Relaxed surfaces of MoGe2 (Pnma)

Miller indices refer to the conventional cell with roughly a = 6.3 Å, b = 3.5 Å, c = 8.6 Å. A slab's termination, or an adsorbate's site, needn't be the most stable one. Unless it was free, the lattice is the bulk crystal's, which may come from another functional.

A (001) slab (8 Ge and 4 Mo atoms), relaxed in r2SCAN:
12
Lattice="3.4618 0 0 0 6.3488 0 0 0 22.4643" pbc="T T F"
Ge 0.565 5.948 7.579
Ge 0.565 3.483 8.153
Mo 2.296 1.476 8.492
Mo 2.296 4.778 9.778
Ge 0.565 0.448 10.184
Ge 2.296 2.332 10.887
Ge 0.565 4.03 11.619
Ge 2.296 5.915 12.323
Mo 0.565 1.584 12.728
Mo 0.565 4.887 14.014
Ge 2.296 2.879 14.353
Ge 2.296 0.414 14.927

A (001) slab with CO added as an adsorbate (1 C, 16 Ge, 8 Mo and 1 O atoms), relaxed in r2SCAN with the first 14 atoms held:
26
Lattice="-6.9235 0 0 -3.4618 -6.3488 0 0 0 22.4643" pbc="T T F"
Ge -6.359 -0.4 6.329
Ge -2.897 -0.4 6.329
Ge -6.359 -2.865 6.903
Ge -2.897 -2.865 6.903
Mo -8.09 -4.873 7.242
Mo -4.628 -4.873 7.242
Mo -4.628 -1.571 8.528
Mo -1.166 -1.571 8.528
Ge -9.821 -5.901 8.934
Ge -6.359 -5.901 8.934
Ge -8.09 -4.017 9.637
Ge -4.628 -4.017 9.637
Ge -6.359 -2.319 10.369
Ge -2.897 -2.319 10.369
Ge -4.624 -0.433 11.114
Ge -1.171 -0.432 11.114
Mo -6.359 -4.764 11.464
Mo -2.897 -4.749 11.475
Mo -6.359 -1.471 12.781
Mo -2.896 -1.481 12.934
Ge -8.093 -3.512 13.066
Ge -4.624 -3.513 13.066
Ge -8.243 -5.944 13.759
Ge -4.472 -5.944 13.761
C -2.9 -1.663 14.933
O -2.902 -1.788 16.076
